Relaxed structures: Fr2PdF4

In Fr2PdF4, one Pd atom in 4 was replaced by Al or Cu. All runs used one cell of 28 atoms, in which the atoms and the lattice relaxed.

Fr2PdF4 (P4/mmm), relaxed in r2SCAN (our DFT code):
{"group": "P4/mmm", "cell": {"a": 6.664, "c": 4.128}, "sites": [["F", "4j", 0.2094, 0.2094, 0], ["Fr", "2e", 0, 0.5, 0.5], ["Pd", "1a", 0, 0, 0]]}

Fr2PdF4 (P4/mmm), relaxed in PBEsol (our DFT code):
{"group": "P4/mmm", "cell": {"a": 6.599, "c": 4.084}, "sites": [["F", "4j", 0.2107, 0.2107, 0], ["Fr", "2e", 0, 0.5, 0.5], ["Pd", "1a", 0, 0, 0]]}

Fr2PdF4 (P4/mmm), relaxed in BEEF-vdW (VASP):
{"group": "P4/mmm", "cell": {"a": 6.857, "c": 4.302}, "sites": [["F", "4j", 0.2082, 0.2082, 0], ["Fr", "2e", 0, 0.5, 0.5], ["Pd", "1a", 0, 0, 0]]}

Fr2PdF4 (P4/mmm), relaxed in r2SCAN+D3(BJ)-ATM (our DFT code):
{"group": "P4/mmm", "cell": {"a": 6.624, "c": 4.109}, "sites": [["F", "4j", 0.2105, 0.2105, 0], ["Fr", "2e", 0, 0.5, 0.5], ["Pd", "1a", 0, 0, 0]]}

Fr2PdF4 (P4/mmm), relaxed in HSE06 (our DFT code):
{"group": "P4/mmm", "cell": {"a": 6.761, "c": 4.156}, "sites": [["F", "4j", 0.2056, 0.2056, 0], ["Fr", "2e", 0, 0.5, 0.5], ["Pd", "1a", 0, 0, 0]]}

Al substituting for Pd in Fr2PdF4 (P4/mmm), 1 in 4, spin-polarized, relaxed in r2SCAN (our DFT code) (doubtful: the cell's symmetry or starting geometry may have kept it from a lower structure):
{"group": "I4/mmm", "cell": {"a": 9.56, "c": 16.138}, "sites": [["Al", "2a", 0, 0, 0], ["F", "8i", 0, 0.1804, 0], ["F", "8j", 0, 0.2063, 0.5], ["F", "16n", 0, 0.2158, 0.2385], ["Fr", "16m", 0.2402, 0.2402, 0.3699], ["Pd", "2b", 0, 0, 0.5], ["Pd", "4e", 0, 0, 0.235]]}

Al substituting for Pd in Fr2PdF4 (P4/mmm), 1 in 4, spin-polarized, relaxed in PBEsol (our DFT code) (doubtful: the cell's symmetry or starting geometry may have kept it from a lower structure):
{"group": "I4/mmm", "cell": {"a": 9.462, "c": 15.928}, "sites": [["Al", "2a", 0, 0, 0], ["F", "8i", 0, 0.1832, 0], ["F", "8j", 0, 0.2118, 0.5], ["F", "16n", 0, 0.2146, 0.2367], ["Fr", "16m", 0.238, 0.238, 0.3706], ["Pd", "2b", 0, 0, 0.5], ["Pd", "4e", 0, 0, 0.2331]]}

Al substituting for Pd in Fr2PdF4 (P4/mmm), 1 in 4, spin-polarized, relaxed in BEEF-vdW (VASP) (doubtful):
{"group": "I4/mmm", "cell": {"a": 9.812, "c": 16.851}, "sites": [["Al", "2a", 0, 0, 0], ["F", "8i", 0, 0.1783, 0], ["F", "8j", 0, 0.2128, 0.5], ["F", "16n", 0, 0.2116, 0.2361], ["Fr", "16m", 0.2379, 0.2379, 0.3716], ["Pd", "2b", 0, 0, 0.5], ["Pd", "4e", 0, 0, 0.2335]]}

Al substituting for Pd in Fr2PdF4 (P4/mmm), 1 in 4, spin-polarized, relaxed in r2SCAN+D3(BJ)-ATM (our DFT code) (doubtful: the cell's symmetry or starting geometry may have kept it from a lower structure):
{"group": "I4/mmm", "cell": {"a": 9.5, "c": 16.062}, "sites": [["Al", "2a", 0, 0, 0], ["F", "8i", 0, 0.1814, 0], ["F", "8j", 0, 0.2076, 0.5], ["F", "16n", 0, 0.217, 0.2387], ["Fr", "16m", 0.2403, 0.2403, 0.3701], ["Pd", "2b", 0, 0, 0.5], ["Pd", "4e", 0, 0, 0.2351]]}

Cu substituting for Pd in Fr2PdF4 (P4/mmm), 1 in 4, spin-polarized, relaxed in r2SCAN (our DFT code):
{"group": "I4/mmm", "cell": {"a": 9.439, "c": 16.422}, "sites": [["Cu", "2a", 0, 0, 0], ["F", "8i", 0, 0.1988, 0], ["F", "8j", 0, 0.2091, 0.5], ["F", "16n", 0, 0.2089, 0.2501], ["Fr", "16m", 0.2494, 0.2494, 0.1243], ["Pd", "2b", 0, 0, 0.5], ["Pd", "4e", 0, 0, 0.2502]]}

Cu substituting for Pd in Fr2PdF4 (P4/mmm), 1 in 4, spin-polarized, relaxed in PBEsol (our DFT code):
{"group": "I4/mmm", "cell": {"a": 9.345, "c": 16.259}, "sites": [["Cu", "2a", 0, 0, 0], ["F", "8i", 0, 0.201, 0], ["F", "8j", 0, 0.2104, 0.5], ["F", "16n", 0, 0.2102, 0.25], ["Fr", "16m", 0.2496, 0.2496, 0.1244], ["Pd", "2b", 0, 0, 0.5], ["Pd", "4e", 0, 0, 0.2502]]}

Cu substituting for Pd in Fr2PdF4 (P4/mmm), 1 in 4, spin-polarized, relaxed in BEEF-vdW (VASP):
{"group": "I4/mmm", "cell": {"a": 9.705, "c": 17.12}, "sites": [["Cu", "2a", 0, 0, 0], ["F", "8i", 0, 0.1986, 0], ["F", "8j", 0, 0.2081, 0.5], ["F", "16n", 0, 0.2078, 0.25], ["Fr", "16m", 0.2494, 0.2494, 0.1244], ["Pd", "2b", 0, 0, 0.5], ["Pd", "4e", 0, 0, 0.2501]]}

Cu substituting for Pd in Fr2PdF4 (P4/mmm), 1 in 4, spin-polarized, relaxed in r2SCAN+D3(BJ)-ATM (our DFT code):
{"group": "I4/mmm", "cell": {"a": 9.389, "c": 16.336}, "sites": [["Cu", "2a", 0, 0, 0], ["F", "8i", 0, 0.1997, 0], ["F", "8j", 0, 0.2101, 0.5], ["F", "16n", 0, 0.21, 0.2501], ["Fr", "16m", 0.2494, 0.2494, 0.1243], ["Pd", "2b", 0, 0, 0.5], ["Pd", "4e", 0, 0, 0.2502]]}

Cu substituting for Pd in Fr2PdF4 (P4/mmm), 1 in 4, spin-polarized, relaxed in HSE06 (our DFT code):
{"group": "I4/mmm", "cell": {"a": 9.57, "c": 16.546}, "sites": [["Cu", "2a", 0, 0, 0], ["F", "8i", 0, 0.1966, 0], ["F", "8j", 0, 0.2054, 0.5], ["F", "16n", 0, 0.2053, 0.25], ["Fr", "16m", 0.2494, 0.2494, 0.1243], ["Pd", "2b", 0, 0, 0.5], ["Pd", "4e", 0, 0, 0.2501]]}
